Relaxed structures: Rb2HfCl6

In Rb2HfCl6, a fraction x of the Rb atoms was replaced by Cs. Every composition used one cell of 9 atoms with 2 of these sites, and the atoms and the lattice relaxed.

Rb2HfCl6 (R-3), relaxed in r2SCAN (our DFT code):
{"group": "R-3", "cell": {"a": 7.207, "c": 17.649}, "sites": [["Cl", "18f", 0.0125, 0.5026, 0.7469], ["Hf", "3a", 0, 0, 0], ["Rb", "6c", 0, 0, 0.25]]}

Rb2HfCl6 (R-3), relaxed in SG4 (VASP):
{"group": "R-3", "cell": {"a": 7.236, "c": 17.72}, "sites": [["Cl", "18f", 0.016, 0.5041, 0.746], ["Hf", "3a", 0, 0, 0], ["Rb", "6c", 0, 0, 0.25]]}

Rb2HfCl6 (R-3), relaxed in r2SCAN+D3(BJ)-ATM (our DFT code):
{"group": "R-3", "cell": {"a": 7.134, "c": 17.472}, "sites": [["Cl", "18f", 0.0096, 0.5022, 0.7476], ["Hf", "3a", 0, 0, 0], ["Rb", "6c", 0, 0, 0.25]]}

CsRbHfCl6 (F-43m), relaxed in r2SCAN (our DFT code):
{"group": "F-43m", "cell": {"a": 10.349}, "sites": [["Cl", "24f", 0, 0, 0.2373], ["Cs", "4c", 0.25, 0.25, 0.25], ["Hf", "4a", 0, 0, 0], ["Rb", "4d", 0.25, 0.25, 0.75]]}

CsRbHfCl6 (F-43m), relaxed in PBEsol (our DFT code):
{"group": "F-43m", "cell": {"a": 10.234}, "sites": [["Cl", "24f", 0, 0, 0.2388], ["Cs", "4c", 0.25, 0.25, 0.25], ["Hf", "4a", 0, 0, 0], ["Rb", "4d", 0.25, 0.25, 0.75]]}

CsRbHfCl6 (F-43m), relaxed in SG4 (VASP):
{"group": "F-43m", "cell": {"a": 10.374}, "sites": [["Cl", "24f", 0, 0, 0.235], ["Cs", "4c", 0.25, 0.25, 0.25], ["Hf", "4a", 0, 0, 0], ["Rb", "4d", 0.25, 0.25, 0.75]]}

CsRbHfCl6 (F-43m), relaxed in r2SCAN+D3(BJ)-ATM (our DFT code):
{"group": "F-43m", "cell": {"a": 10.24}, "sites": [["Cl", "24f", 0, 0, 0.2396], ["Cs", "4d", 0.25, 0.25, 0.75], ["Hf", "4a", 0, 0, 0], ["Rb", "4c", 0.25, 0.25, 0.25]]}

Cs2HfCl6 (Fm-3m), relaxed in r2SCAN (our DFT code):
{"group": "Fm-3m", "cell": {"a": 10.49}, "sites": [["Cl", "24e", 0, 0, 0.2343], ["Cs", "8c", 0.25, 0.25, 0.25], ["Hf", "4a", 0, 0, 0]]}

Cs2HfCl6 (Fm-3m), relaxed in PBEsol (our DFT code):
{"group": "Fm-3m", "cell": {"a": 10.354}, "sites": [["Cl", "24e", 0, 0, 0.2361], ["Cs", "8c", 0.25, 0.25, 0.25], ["Hf", "4a", 0, 0, 0]]}

Cs2HfCl6 (Fm-3m), relaxed in SG4 (VASP):
{"group": "Fm-3m", "cell": {"a": 10.504}, "sites": [["Cl", "24e", 0, 0, 0.2322], ["Cs", "8c", 0.25, 0.25, 0.25], ["Hf", "4a", 0, 0, 0]]}

Cs2HfCl6 (Fm-3m), relaxed in r2SCAN+D3(BJ)-ATM (our DFT code):
{"group": "Fm-3m", "cell": {"a": 10.377}, "sites": [["Cl", "24e", 0, 0, 0.2366], ["Cs", "8c", 0.25, 0.25, 0.25], ["Hf", "4a", 0, 0, 0]]}
